Relaxed structures from a DFT study of MoH2Cp adsorbed on Mo/N-terminated β-Mo2N(001)

They can include metastable forms and reference structures, such as a clean host or a free molecule. Learned potentials proposed many of the starting structures, and made any amorphous part.

A slab (C5H7Mo73N36), relaxed in rev-vdW-DF2 with the first 72 atoms held:
121
Lattice="12.0037 0 0 -3.0009 9.0027 0 0 0 27.5" pbc="T T F"
Mo 1.511 1.5 6
Mo 7.512 1.5 6
Mo -1.49 4.501 6
Mo 4.511 4.501 6
Mo 1.51 7.502 6
Mo 7.512 7.502 6
N 0.01 0 6.094
N 6.012 0 6.094
N 3.011 3.001 6.094
N 9.013 3.001 6.094
N 0.01 6.002 6.094
N 6.012 6.002 6.094
Mo 4.511 1.5 6.189
Mo 10.513 1.5 6.189
Mo 1.511 4.501 6.189
Mo 7.512 4.501 6.189
Mo -1.49 7.502 6.189
Mo 4.511 7.502 6.189
Mo 3.011 0 7.997
Mo 9.013 0 7.997
Mo 0.01 3.001 7.997
Mo 6.012 3.001 7.997
Mo 3.011 6.002 7.997
Mo 9.013 6.002 7.997
N 1.511 1.5 8.091
N 7.512 1.5 8.091
N -1.49 4.501 8.091
N 4.511 4.501 8.091
N 1.51 7.502 8.091
N 7.512 7.502 8.091
Mo 0.01 0 8.185
Mo 6.012 0 8.185
Mo 3.011 3.001 8.185
Mo 9.013 3.001 8.185
Mo 0.01 6.002 8.185
Mo 6.012 6.002 8.185
Mo 4.511 1.5 9.993
Mo 10.513 1.5 9.993
Mo 1.511 4.501 9.993
Mo 7.512 4.501 9.993
Mo -1.49 7.502 9.993
Mo 4.511 7.502 9.993
N 3.011 0 10.088
N 9.013 0 10.088
N 0.01 3.001 10.088
N 6.012 3.001 10.088
N 3.011 6.002 10.088
N 9.013 6.002 10.088
Mo 1.511 1.5 10.182
Mo 7.512 1.5 10.182
Mo -1.49 4.501 10.182
Mo 4.511 4.501 10.182
Mo 1.51 7.502 10.182
Mo 7.512 7.502 10.182
Mo 0.01 0 11.99
Mo 6.012 0 11.99
Mo 3.011 3.001 11.99
Mo 9.013 3.001 11.99
Mo 0.01 6.002 11.99
Mo 6.012 6.002 11.99
N 4.511 1.5 12.084
N 10.513 1.5 12.084
N 1.511 4.501 12.084
N 7.512 4.501 12.084
N -1.49 7.502 12.084
N 4.511 7.502 12.084
Mo 3.011 0 12.178
Mo 9.013 0 12.178
Mo 0.01 3.001 12.178
Mo 6.012 3.001 12.178
Mo 3.011 6.002 12.178
Mo 9.013 6.002 12.178
N 3.007 3.004 14.027
N 0.002 6.013 14.049
N 0.009 0.003 14.054
Mo 1.516 1.517 14.117
Mo 7.515 1.474 14.148
N 9.018 2.997 14.059
Mo 4.496 4.488 14.126
N 6.03 5.988 14.053
Mo 1.522 7.514 14.123
N 3.017 9 14.057
Mo -1.5 4.511 14.162
Mo -1.528 7.47 14.245
Mo 4.514 7.479 14.245
Mo 7.527 7.494 14.163
Mo 4.501 1.499 14.267
Mo 10.519 1.502 14.263
Mo 1.508 4.511 14.257
Mo 7.556 4.532 14.251
Mo 9.026 0.005 15.971
Mo 0.009 3.009 15.98
Mo 5.986 2.974 16.01
Mo 0.003 5.968 16.039
Mo 3.003 5.999 15.963
Mo 6.013 6.032 16.042
Mo 9.017 6.011 15.985
Mo 6.001 0.034 16.102
Mo 3.053 0.07 16.09
Mo 3.075 2.938 16.139
Mo 9.04 3.004 16.052
Mo 8.991 8.976 16.052
N 1.431 1.516 16.23
N 4.503 4.549 16.239
N 1.503 7.455 16.247
N 7.572 1.492 16.281
N -1.505 4.515 16.348
N 7.514 7.488 16.354
H 5.707 2.835 17.813
Mo 4.442 1.434 17.93
H 3.171 2.802 18.007
H 3.41 8.031 18.369
H 0.752 7.58 18.806
C 2.698 8.723 18.842
C 1.308 8.459 19.117
C 6.054 0.925 19.529
H 7.03 1.404 19.497
C 3.822 0.507 19.952
C 4.902 1.408 20.211
H 2.806 0.605 20.324
H 4.844 2.325 20.791

A slab (C5H7Mo73N36), relaxed in rev-vdW-DF2 with the first 72 atoms held:
121
Lattice="12.0037 0 0 -3.0009 9.0027 0 0 0 27.5" pbc="T T F"
Mo 1.511 1.5 6
Mo 7.512 1.5 6
Mo -1.49 4.501 6
Mo 4.511 4.501 6
Mo 1.51 7.502 6
Mo 7.512 7.502 6
N 0.01 0 6.094
N 6.012 0 6.094
N 3.011 3.001 6.094
N 9.013 3.001 6.094
N 0.01 6.002 6.094
N 6.012 6.002 6.094
Mo 4.511 1.5 6.189
Mo 10.513 1.5 6.189
Mo 1.511 4.501 6.189
Mo 7.512 4.501 6.189
Mo -1.49 7.502 6.189
Mo 4.511 7.502 6.189
Mo 3.011 0 7.997
Mo 9.013 0 7.997
Mo 0.01 3.001 7.997
Mo 6.012 3.001 7.997
Mo 3.011 6.002 7.997
Mo 9.013 6.002 7.997
N 1.511 1.5 8.091
N 7.512 1.5 8.091
N -1.49 4.501 8.091
N 4.511 4.501 8.091
N 1.51 7.502 8.091
N 7.512 7.502 8.091
Mo 0.01 0 8.185
Mo 6.012 0 8.185
Mo 3.011 3.001 8.185
Mo 9.013 3.001 8.185
Mo 0.01 6.002 8.185
Mo 6.012 6.002 8.185
Mo 4.511 1.5 9.993
Mo 10.513 1.5 9.993
Mo 1.511 4.501 9.993
Mo 7.512 4.501 9.993
Mo -1.49 7.502 9.993
Mo 4.511 7.502 9.993
N 3.011 0 10.088
N 9.013 0 10.088
N 0.01 3.001 10.088
N 6.012 3.001 10.088
N 3.011 6.002 10.088
N 9.013 6.002 10.088
Mo 1.511 1.5 10.182
Mo 7.512 1.5 10.182
Mo -1.49 4.501 10.182
Mo 4.511 4.501 10.182
Mo 1.51 7.502 10.182
Mo 7.512 7.502 10.182
Mo 0.01 0 11.99
Mo 6.012 0 11.99
Mo 3.011 3.001 11.99
Mo 9.013 3.001 11.99
Mo 0.01 6.002 11.99
Mo 6.012 6.002 11.99
N 4.511 1.5 12.084
N 10.513 1.5 12.084
N 1.511 4.501 12.084
N 7.512 4.501 12.084
N -1.49 7.502 12.084
N 4.511 7.502 12.084
Mo 3.011 0 12.178
Mo 9.013 0 12.178
Mo 0.01 3.001 12.178
Mo 6.012 3.001 12.178
Mo 3.011 6.002 12.178
Mo 9.013 6.002 12.178
Mo 7.487 1.52 13.976
N 3.001 8.999 14.039
N 3.006 3.005 14.06
N 9.006 2.99 14.077
Mo 4.474 4.541 14.123
N 0.013 6.003 14.075
N 6.008 6.003 14.053
N -2.989 8.994 14.064
Mo 1.512 1.502 14.168
Mo -1.488 4.491 14.162
Mo 1.531 7.519 14.193
Mo 7.542 7.465 14.153
Mo 4.511 1.482 14.262
Mo 10.53 1.519 14.259
Mo 1.518 4.511 14.27
Mo 7.529 4.498 14.266
Mo -1.49 7.497 14.27
Mo 4.482 7.484 14.267
N 7.513 1.436 16.007
Mo 0.018 2.99 15.981
Mo 3.04 2.979 16.05
Mo 6.008 3.002 16.048
Mo 3.011 5.986 16.005
Mo 6.011 6.007 16.038
Mo 9.023 6.001 15.989
Mo -0.002 8.996 15.99
Mo 6.034 8.999 15.988
Mo 0.001 0.009 16.053
Mo 9.073 3.069 16.118
Mo -0.001 5.987 16.067
Mo 2.947 8.946 16.103
N 1.516 1.5 16.341
N 4.503 4.514 16.332
N 7.551 7.463 16.331
N -1.456 4.506 16.388
N 1.461 7.458 16.377
H 8.79 0.397 17.824
H 6.305 0.343 17.943
Mo 7.51 1.803 17.996
H 7.332 4.782 18.752
C 7.425 3.804 19.216
H 9.655 3.536 19.36
C 8.655 3.139 19.518
C 6.346 2.978 19.647
H 5.288 3.213 19.563
C 6.908 1.8 20.231
C 8.326 1.898 20.152
H 9.036 1.149 20.492
H 6.349 0.962 20.639

A slab (C5H7Mo73N36), relaxed in rev-vdW-DF2 with the first 72 atoms held:
121
Lattice="12.0037 0 0 -3.0009 9.0027 0 0 0 27.5" pbc="T T F"
Mo 1.511 1.5 6
Mo 7.512 1.5 6
Mo -1.49 4.501 6
Mo 4.511 4.501 6
Mo 1.51 7.502 6
Mo 7.512 7.502 6
N 0.01 0 6.094
N 6.012 0 6.094
N 3.011 3.001 6.094
N 9.013 3.001 6.094
N 0.01 6.002 6.094
N 6.012 6.002 6.094
Mo 4.511 1.5 6.189
Mo 10.513 1.5 6.189
Mo 1.511 4.501 6.189
Mo 7.512 4.501 6.189
Mo -1.49 7.502 6.189
Mo 4.511 7.502 6.189
Mo 3.011 0 7.997
Mo 9.013 0 7.997
Mo 0.01 3.001 7.997
Mo 6.012 3.001 7.997
Mo 3.011 6.002 7.997
Mo 9.013 6.002 7.997
N 1.511 1.5 8.091
N 7.512 1.5 8.091
N -1.49 4.501 8.091
N 4.511 4.501 8.091
N 1.51 7.502 8.091
N 7.512 7.502 8.091
Mo 0.01 0 8.185
Mo 6.012 0 8.185
Mo 3.011 3.001 8.185
Mo 9.013 3.001 8.185
Mo 0.01 6.002 8.185
Mo 6.012 6.002 8.185
Mo 4.511 1.5 9.993
Mo 10.513 1.5 9.993
Mo 1.511 4.501 9.993
Mo 7.512 4.501 9.993
Mo -1.49 7.502 9.993
Mo 4.511 7.502 9.993
N 3.011 0 10.088
N 9.013 0 10.088
N 0.01 3.001 10.088
N 6.012 3.001 10.088
N 3.011 6.002 10.088
N 9.013 6.002 10.088
Mo 1.511 1.5 10.182
Mo 7.512 1.5 10.182
Mo -1.49 4.501 10.182
Mo 4.511 4.501 10.182
Mo 1.51 7.502 10.182
Mo 7.512 7.502 10.182
Mo 0.01 0 11.99
Mo 6.012 0 11.99
Mo 3.011 3.001 11.99
Mo 9.013 3.001 11.99
Mo 0.01 6.002 11.99
Mo 6.012 6.002 11.99
N 4.511 1.5 12.084
N 10.513 1.5 12.084
N 1.511 4.501 12.084
N 7.512 4.501 12.084
N -1.49 7.502 12.084
N 4.511 7.502 12.084
Mo 3.011 0 12.178
Mo 9.013 0 12.178
Mo 0.01 3.001 12.178
Mo 6.012 3.001 12.178
Mo 3.011 6.002 12.178
Mo 9.013 6.002 12.178
Mo 7.538 1.481 13.977
N 9.023 3.004 14.039
N 6.018 0.011 14.077
N 3.009 3.01 14.064
N 0.007 6.001 14.075
N 6.016 6 14.053
Mo 7.55 7.463 14.123
N -2.986 8.999 14.06
Mo 1.509 1.499 14.168
Mo 4.481 4.538 14.152
Mo 10.493 4.485 14.193
Mo 1.509 7.513 14.163
Mo 4.495 1.481 14.26
Mo 10.514 1.52 14.262
Mo 1.509 4.506 14.27
Mo 7.542 4.52 14.266
Mo -1.498 7.493 14.27
Mo 4.494 7.506 14.266
Mo 3.004 0.011 15.981
N 7.512 1.565 16.008
Mo 0.022 3.008 15.99
Mo 5.988 3.003 15.988
Mo 3.001 6.004 15.99
Mo 6.011 5.997 16.037
Mo 9.012 6.018 16.005
Mo 11.985 0.022 16.05
Mo 3.02 2.991 16.053
Mo 9.077 3.061 16.104
Mo 0.022 6.017 16.067
Mo 2.953 8.935 16.117
Mo 6.014 9 16.05
N 1.505 1.501 16.341
N 4.473 4.541 16.33
N 7.52 7.489 16.332
N -1.44 4.547 16.377
N 1.477 7.499 16.388
H 6.233 2.602 17.822
H 8.718 2.675 17.944
Mo 7.525 1.207 17.997
H 5.034 7.279 18.789
H 2.531 8.211 19.237
C 4.784 8.239 19.233
C 3.458 8.738 19.446
H 9.795 0.106 19.711
C 8.712 0.193 19.735
C 6.582 1.006 20.095
C 7.965 1.286 20.275
H 5.76 1.657 20.379
H 8.382 2.188 20.714

A slab (C5H7Mo73N36), relaxed in rev-vdW-DF2 with the first 72 atoms held:
121
Lattice="12.0037 0 0 -3.0009 9.0027 0 0 0 27.5" pbc="T T F"
Mo 1.511 1.5 6
Mo 7.512 1.5 6
Mo -1.49 4.501 6
Mo 4.511 4.501 6
Mo 1.51 7.502 6
Mo 7.512 7.502 6
N 0.01 0 6.094
N 6.012 0 6.094
N 3.011 3.001 6.094
N 9.013 3.001 6.094
N 0.01 6.002 6.094
N 6.012 6.002 6.094
Mo 4.511 1.5 6.189
Mo 10.513 1.5 6.189
Mo 1.511 4.501 6.189
Mo 7.512 4.501 6.189
Mo -1.49 7.502 6.189
Mo 4.511 7.502 6.189
Mo 3.011 0 7.997
Mo 9.013 0 7.997
Mo 0.01 3.001 7.997
Mo 6.012 3.001 7.997
Mo 3.011 6.002 7.997
Mo 9.013 6.002 7.997
N 1.511 1.5 8.091
N 7.512 1.5 8.091
N -1.49 4.501 8.091
N 4.511 4.501 8.091
N 1.51 7.502 8.091
N 7.512 7.502 8.091
Mo 0.01 0 8.185
Mo 6.012 0 8.185
Mo 3.011 3.001 8.185
Mo 9.013 3.001 8.185
Mo 0.01 6.002 8.185
Mo 6.012 6.002 8.185
Mo 4.511 1.5 9.993
Mo 10.513 1.5 9.993
Mo 1.511 4.501 9.993
Mo 7.512 4.501 9.993
Mo -1.49 7.502 9.993
Mo 4.511 7.502 9.993
N 3.011 0 10.088
N 9.013 0 10.088
N 0.01 3.001 10.088
N 6.012 3.001 10.088
N 3.011 6.002 10.088
N 9.013 6.002 10.088
Mo 1.511 1.5 10.182
Mo 7.512 1.5 10.182
Mo -1.49 4.501 10.182
Mo 4.511 4.501 10.182
Mo 1.51 7.502 10.182
Mo 7.512 7.502 10.182
Mo 0.01 0 11.99
Mo 6.012 0 11.99
Mo 3.011 3.001 11.99
Mo 9.013 3.001 11.99
Mo 0.01 6.002 11.99
Mo 6.012 6.002 11.99
N 4.511 1.5 12.084
N 10.513 1.5 12.084
N 1.511 4.501 12.084
N 7.512 4.501 12.084
N -1.49 7.502 12.084
N 4.511 7.502 12.084
Mo 3.011 0 12.178
Mo 9.013 0 12.178
Mo 0.01 3.001 12.178
Mo 6.012 3.001 12.178
Mo 3.011 6.002 12.178
Mo 9.013 6.002 12.178
N 6.003 0.012 14.049
N 6.008 6.005 14.027
Mo 7.524 1.512 14.123
N 3.01 3.004 14.054
N 9.019 2.998 14.057
Mo -1.488 4.475 14.149
Mo 4.516 4.519 14.117
N 0.015 5.998 14.059
Mo 7.497 7.488 14.126
N -2.973 8.989 14.053
Mo 1.525 1.492 14.163
Mo 4.474 1.468 14.245
Mo 10.515 1.477 14.245
Mo 1.5 7.512 14.162
Mo 1.516 4.503 14.263
Mo 7.502 4.501 14.267
Mo -1.447 7.532 14.251
Mo 4.509 7.512 14.257
Mo 0.01 0.03 16.042
Mo 3.015 0.009 15.985
Mo 0.023 3.006 15.971
Mo 3.009 6.01 15.98
Mo 8.986 5.974 16.011
Mo 3.003 8.969 16.039
Mo 6.004 8.999 15.964
Mo 2.989 2.975 16.052
Mo 9.003 3.036 16.102
Mo 6.054 3.071 16.09
Mo 6.076 5.94 16.139
Mo 0.037 6.004 16.052
N 7.506 1.453 16.246
N 4.432 4.518 16.23
N 7.504 7.55 16.239
N -1.43 4.492 16.282
N 1.496 7.515 16.348
N 1.512 1.486 16.354
H 8.708 5.828 17.813
Mo 7.438 4.431 17.93
H 6.174 5.805 18.007
H 9.408 2.028 18.381
H 6.748 1.572 18.799
C 8.692 2.717 18.85
C 7.3 2.452 19.114
C 9.04 3.922 19.541
H 10.015 4.402 19.517
C 6.805 3.501 19.945
C 7.882 4.403 20.214
H 5.786 3.597 20.31
H 7.818 5.32 20.795
